Relaxed structures: R3m MoS2(0001) on Fd-3m C(111)

7 cells of MoS2(0001) on 12 of C(111), with [41-50] along [1-21]; the film is strained by +3.7% and +3.7% in the plane and −1.6% along its normal. The learned potential PET-MAD placed the film on the substrate, for up to three pairs of terminations. DFT then relaxed up to 6 Å on each side of the interface, with the rest of the substrate held and the rest of the film rigid, and the same atoms of each slab alone.

The slab of Fd-3m C(111) alone (168 C and 12 H atoms), relaxed in r2SCAN+rVV10:
180
Lattice="0 8.7173 0 -7.5494 -4.3586 0 0 0 28" pbc="T T F"
H -7.548 -1.453 7.017
H -5.031 -1.453 7.017
H -6.289 0.726 7.017
H -3.773 0.726 7.017
H -1.257 0.726 7.017
H -7.548 2.905 7.017
H -5.031 2.905 7.017
H -2.515 2.905 7.017
H -6.289 5.085 7.017
H -3.773 5.085 7.017
H -1.257 5.085 7.017
H -2.515 7.264 7.017
C -6.291 -3.633 8.117
C -5.032 -1.453 8.117
C -2.516 -1.453 8.117
C -6.291 0.726 8.117
C -3.774 0.726 8.117
C -1.258 0.726 8.117
C -5.032 2.905 8.117
C -2.516 2.905 8.117
C 0 2.905 8.117
C -3.774 5.085 8.117
C -1.258 5.085 8.117
C 0 7.264 8.117
C -6.29 -0.727 8.601
C -3.774 -0.727 8.601
C -5.032 1.452 8.601
C -2.516 1.452 8.601
C 0.001 1.452 8.601
C -6.29 3.631 8.601
C -3.774 3.631 8.601
C -1.258 3.631 8.601
C -5.032 5.811 8.601
C -2.516 5.811 8.601
C 0.001 5.811 8.601
C -1.258 7.99 8.601
C -5.033 -2.906 10.143
C -6.291 -0.727 10.143
C -3.775 -0.727 10.143
C -1.258 -0.727 10.143
C -5.033 1.453 10.143
C -2.516 1.452 10.143
C 0 1.452 10.143
C -6.291 3.632 10.143
C -3.775 3.632 10.143
C -1.258 3.632 10.143
C -2.516 5.811 10.143
C 0 5.811 10.143
C -6.291 -2.18 10.655
C -3.774 -2.18 10.655
C -5.033 -0.001 10.655
C -2.516 0 10.655
C 0 0 10.655
C -6.291 2.179 10.655
C -3.774 2.179 10.655
C -1.258 2.179 10.655
C -5.033 4.358 10.655
C -2.516 4.358 10.655
C 0 4.358 10.655
C -1.258 6.537 10.655
C -6.291 -2.179 12.193
C -3.775 -2.179 12.193
C -5.033 0 12.193
C -2.517 0 12.193
C 0 0 12.193
C -6.291 2.179 12.193
C -3.775 2.179 12.193
C -1.258 2.179 12.193
C -5.033 4.359 12.193
C -2.517 4.359 12.193
C 0 4.359 12.193
C -1.258 6.538 12.193
C -6.291 -3.632 12.707
C -5.033 -1.453 12.707
C -2.517 -1.453 12.707
C -6.291 0.726 12.707
C -3.775 0.726 12.707
C -1.258 0.726 12.707
C -5.033 2.906 12.707
C -2.517 2.906 12.707
C 0 2.906 12.707
C -3.775 5.085 12.707
C -1.258 5.085 12.707
C 0 7.264 12.707
C -6.291 -3.632 14.248
C -5.033 -1.453 14.248
C -2.517 -1.453 14.248
C -6.291 0.726 14.248
C -3.775 0.726 14.248
C -1.258 0.726 14.248
C -5.033 2.906 14.248
C -2.517 2.906 14.248
C 0 2.906 14.248
C -3.775 5.085 14.248
C -1.258 5.085 14.248
C 0 7.264 14.248
C -5.033 -2.906 14.761
C -6.291 -0.726 14.761
C -3.775 -0.726 14.761
C -1.258 -0.726 14.761
C -5.033 1.453 14.761
C -2.517 1.453 14.761
C 0 1.453 14.761
C -6.291 3.632 14.761
C -3.775 3.632 14.761
C -1.258 3.632 14.761
C -2.517 5.811 14.761
C 0 5.811 14.761
C -5.033 -2.906 16.302
C -6.291 -0.726 16.302
C -3.775 -0.726 16.302
C -1.258 -0.726 16.302
C -5.033 1.453 16.302
C -2.517 1.453 16.302
C 0 1.453 16.302
C -6.291 3.632 16.302
C -3.775 3.632 16.302
C -1.258 3.632 16.302
C -2.517 5.811 16.302
C 0 5.811 16.302
C -6.291 -2.179 16.816
C -3.775 -2.179 16.816
C -5.033 0 16.816
C -2.517 0 16.816
C 0 0 16.816
C -6.291 2.179 16.816
C -3.775 2.179 16.816
C -1.258 2.179 16.816
C -5.033 4.359 16.816
C -2.517 4.359 16.816
C 0 4.359 16.816
C -1.258 6.538 16.816
C -6.291 -2.182 18.372
C -3.778 -2.181 18.373
C -5.035 -0.002 18.374
C -2.517 0 18.373
C -6.292 2.177 18.373
C -3.774 2.178 18.372
C -1.258 2.176 18.375
C -5.033 4.357 18.373
C -2.515 4.357 18.372
C 0 4.358 18.373
C -1.258 6.536 18.373
C 0 8.716 18.373
C -7.548 -1.454 18.857
C -5.034 -1.455 18.858
C -6.292 0.725 18.858
C -3.775 0.725 18.857
C -1.258 0.723 18.858
C -5.032 2.903 18.854
C -2.516 2.905 18.857
C -6.291 5.083 18.857
C -3.773 5.082 18.855
C -1.258 5.083 18.856
C -2.517 7.262 18.853
C 0.001 7.263 18.856
C -7.535 -1.463 20.541
C -5.017 -1.464 20.545
C -6.277 0.72 20.545
C -3.761 0.719 20.541
C -1.246 0.713 20.545
C -7.534 2.897 20.542
C -5.017 2.896 20.543
C -2.505 2.897 20.544
C -6.277 5.072 20.542
C -3.759 5.076 20.542
C -1.244 5.075 20.544
C -2.504 7.255 20.541
C -7.534 -2.919 20.806
C -6.274 -0.736 20.806
C -3.758 -0.735 20.809
C -7.534 1.444 20.811
C -5.017 1.444 20.812
C -2.501 1.442 20.81
C -6.273 3.619 20.813
C -3.76 3.623 20.813
C -1.243 3.621 20.808
C -5.018 5.799 20.809
C -2.5 5.801 20.811
C -1.242 7.977 20.811

The strained slab of R3m MoS2(0001) alone (28 Mo and 56 S atoms), relaxed in r2SCAN+rVV10:
84
Lattice="0 8.7173 0 -7.5494 -4.3586 0 0 0 34.56" pbc="T T F"
S -4.473 -0.491 6.644
S -1.237 0.132 6.644
S -6.63 2 6.644
S -3.394 2.623 6.644
S -0.159 3.245 6.644
S -5.551 5.113 6.644
S -2.316 5.736 6.644
Mo -7.349 -2.982 8.162
Mo -4.114 -2.359 8.162
Mo -6.271 0.131 8.162
Mo -3.035 0.754 8.162
Mo -5.192 3.245 8.162
Mo -1.957 3.867 8.162
Mo -0.878 6.981 8.162
S -4.473 -0.491 9.68
S -1.238 0.132 9.68
S -6.63 2 9.68
S -3.394 2.623 9.68
S -0.159 3.245 9.68
S -5.551 5.113 9.68
S -2.316 5.736 9.68
S -5.911 -1.735 12.707
S -2.676 -1.113 12.707
S -4.833 1.378 12.707
S -1.598 2.001 12.707
S -6.99 3.869 12.707
S -3.754 4.491 12.707
S -0.519 5.114 12.707
Mo -4.473 -0.489 14.23
Mo -1.238 0.133 14.23
Mo -6.63 2.001 14.23
Mo -3.394 2.624 14.23
Mo -0.159 3.247 14.23
Mo -5.551 5.115 14.23
Mo -2.316 5.737 14.23
S -5.91 -1.734 15.752
S -2.675 -1.112 15.752
S -4.832 1.379 15.752
S -1.596 2.002 15.752
S -6.989 3.87 15.752
S -3.753 4.492 15.752
S -0.518 5.115 15.752
S -7.349 -2.981 18.808
S -4.114 -2.358 18.808
S -6.271 0.133 18.808
S -3.036 0.755 18.808
S -5.192 3.246 18.808
S -1.957 3.869 18.808
S -0.879 6.982 18.808
Mo -5.911 -1.734 20.331
Mo -2.675 -1.112 20.331
Mo -4.832 1.379 20.331
Mo -1.597 2.002 20.331
Mo -6.989 3.869 20.331
Mo -3.754 4.492 20.331
Mo -0.519 5.115 20.331
S -7.348 -2.98 21.854
S -4.113 -2.357 21.854
S -6.27 0.134 21.854
S -3.034 0.756 21.854
S -5.191 3.247 21.854
S -1.956 3.87 21.854
S -0.878 6.983 21.854
S -4.481 -0.488 24.871
S -1.245 0.135 24.871
S -6.638 2.003 24.871
S -3.402 2.625 24.871
S -0.167 3.248 24.871
S -5.559 5.116 24.871
S -2.324 5.739 24.871
Mo -7.354 -2.978 26.394
Mo -4.119 -2.355 26.394
Mo -6.276 0.135 26.394
Mo -3.04 0.758 26.394
Mo -5.197 3.249 26.394
Mo -1.962 3.871 26.394
Mo -0.883 6.984 26.394
S -4.479 -0.487 27.916
S -1.243 0.135 27.916
S -6.636 2.003 27.916
S -3.4 2.626 27.916
S -0.165 3.249 27.916
S -5.557 5.117 27.916
S -2.322 5.739 27.916
